Relaxed structures: Fm-3m Pt(111) on R-3m Ca2PI(0001)

9 cells of Pt(111) on 4 of Ca2PI(0001), with [1-10] along [1-210]; the film is strained by +2.8% and +2.8% in the plane and −3.3% along its normal. The learned potential PET-MAD placed the film on the substrate, for up to three pairs of terminations. DFT then relaxed up to 6 Å on each side of the interface, with the rest of the substrate held and the rest of the film rigid, and the same atoms of each slab alone.

The interface (Ca24I12P12Pt54), relaxed in r2SCAN+rVV10:
102
Lattice="-8.578 0 0 4.289 -7.4288 0 0 0 48" pbc="T T F"
I 2.019 -6.265 6.997
I -0.126 -2.55 6.997
Ca 2.006 -3.798 9.044
Ca -0.139 -0.083 9.044
Ca 0.105 -7.373 9.222
Ca -2.04 -3.659 9.222
P -4.289 -4.953 10.429
P -6.433 -1.239 10.429
P -0.006 -4.959 10.665
P -2.15 -1.245 10.665
Ca -2.199 -6.225 11.906
Ca -4.344 -2.511 11.906
Ca 2.193 -6.166 11.986
Ca 0.048 -2.452 11.986
I -2.144 -3.714 14.219
I 2.145 -3.714 14.219
I -4.289 0 14.219
I 0 0 14.219
Ca -4.289 -4.952 16.502
Ca 0 -4.952 16.502
Ca -6.434 -1.238 16.502
Ca -2.144 -1.238 16.502
P -2.145 -6.191 17.909
P 2.144 -6.191 17.909
P -4.289 -2.476 17.909
P 0 -2.476 17.909
Ca -2.144 -3.714 19.316
Ca 2.145 -3.714 19.316
Ca -4.289 0 19.316
Ca 0 0 19.316
I -4.289 -4.952 21.599
I 0 -4.952 21.599
I -6.434 -1.238 21.599
I -2.144 -1.238 21.599
Ca -2.216 -6.235 23.823
Ca -4.365 -2.512 23.822
Ca 2.235 -6.133 23.959
Ca 0.066 -2.435 23.958
P 0.01 -7.422 25.144
P -2.198 -3.745 25.135
P -4.248 -7.403 25.408
P -6.392 -3.686 25.407
Ca -0.234 -5.027 26.595
Ca -2.326 -1.403 26.59
Ca -6.142 -1.07 26.88
Ca -4.12 -4.855 26.956
I 0.118 -2.41 28.035
I 1.962 -6.302 28.205
Pt -2.408 -5.593 29.705
Pt -3.886 -3.029 29.71
Pt -5.276 -0.581 29.917
Pt -5.045 -5.397 30.049
Pt 0.263 -5.495 30.067
Pt -1.186 -3.182 30.107
Pt -6.59 -2.985 30.053
Pt -2.489 -0.767 30.057
Pt -8.025 -0.512 30.05
Pt -2.438 -7.168 32.239
Pt 3.272 -7.187 32.218
Pt -3.837 -4.693 32.226
Pt 1.865 -4.737 32.226
Pt 0.409 -2.256 32.233
Pt -5.275 -2.241 32.244
Pt 0.423 -7.19 32.263
Pt -1.039 -4.756 32.261
Pt -2.485 -2.246 32.261
Pt -3.875 -6.366 34.429
Pt -1.018 -6.378 34.428
Pt 1.853 -6.366 34.434
Pt -5.3 -3.897 34.43
Pt -2.434 -3.895 34.416
Pt 0.423 -3.895 34.428
Pt -6.74 -1.419 34.431
Pt -3.876 -1.424 34.432
Pt -1.008 -1.419 34.429
Pt -5.324 -5.525 36.599
Pt -2.464 -5.525 36.599
Pt 0.395 -5.525 36.599
Pt -6.754 -3.049 36.599
Pt -3.894 -3.049 36.599
Pt -1.035 -3.049 36.599
Pt -8.183 -0.573 36.599
Pt -5.324 -0.573 36.599
Pt -2.465 -0.573 36.599
Pt -2.462 -7.175 38.771
Pt 0.397 -7.175 38.771
Pt 3.257 -7.175 38.771
Pt -3.892 -4.699 38.771
Pt -1.032 -4.699 38.771
Pt 1.827 -4.699 38.771
Pt -5.321 -2.223 38.771
Pt -2.462 -2.223 38.771
Pt 0.397 -2.223 38.771
Pt -3.888 -6.348 40.982
Pt -1.028 -6.348 40.982
Pt 1.831 -6.348 40.982
Pt -5.317 -3.872 40.982
Pt -2.458 -3.872 40.982
Pt 0.401 -3.872 40.982
Pt -6.747 -1.396 40.982
Pt -3.888 -1.396 40.982
Pt -1.028 -1.396 40.982

The strained slab of Fm-3m Pt(111) alone (Pt54), relaxed in r2SCAN+rVV10:
54
Lattice="-8.578 0 0 4.289 -7.4288 0 0 0 24" pbc="T T F"
Pt -5.281 -5.555 6.549
Pt -2.422 -5.555 6.549
Pt 0.437 -5.555 6.549
Pt -6.711 -3.078 6.549
Pt -3.852 -3.078 6.549
Pt -0.992 -3.078 6.549
Pt -8.141 -0.602 6.549
Pt -5.281 -0.602 6.549
Pt -2.422 -0.602 6.549
Pt -2.414 -7.213 8.765
Pt 0.446 -7.213 8.765
Pt 3.305 -7.213 8.765
Pt -3.843 -4.737 8.765
Pt -0.984 -4.737 8.765
Pt 1.875 -4.737 8.765
Pt -5.273 -2.26 8.765
Pt -2.414 -2.26 8.765
Pt 0.446 -2.26 8.765
Pt -3.848 -6.386 10.923
Pt -0.989 -6.386 10.923
Pt 1.87 -6.386 10.923
Pt -5.278 -3.91 10.923
Pt -2.419 -3.91 10.923
Pt 0.441 -3.91 10.923
Pt -6.708 -1.434 10.923
Pt -3.848 -1.434 10.923
Pt -0.989 -1.434 10.923
Pt -5.298 -5.549 13.088
Pt -2.439 -5.549 13.088
Pt 0.421 -5.549 13.088
Pt -6.728 -3.073 13.088
Pt -3.868 -3.073 13.088
Pt -1.009 -3.073 13.088
Pt -8.157 -0.597 13.088
Pt -5.298 -0.597 13.088
Pt -2.439 -0.597 13.088
Pt -2.436 -7.199 15.26
Pt 0.423 -7.199 15.26
Pt 3.283 -7.199 15.26
Pt -3.866 -4.723 15.26
Pt -1.006 -4.723 15.26
Pt 1.853 -4.723 15.26
Pt -5.295 -2.247 15.26
Pt -2.436 -2.247 15.26
Pt 0.423 -2.247 15.26
Pt -3.862 -6.372 17.47
Pt -1.003 -6.372 17.47
Pt 1.857 -6.372 17.47
Pt -5.292 -3.896 17.47
Pt -2.432 -3.896 17.47
Pt 0.427 -3.896 17.47
Pt -6.721 -1.42 17.47
Pt -3.862 -1.42 17.47
Pt -1.003 -1.42 17.47
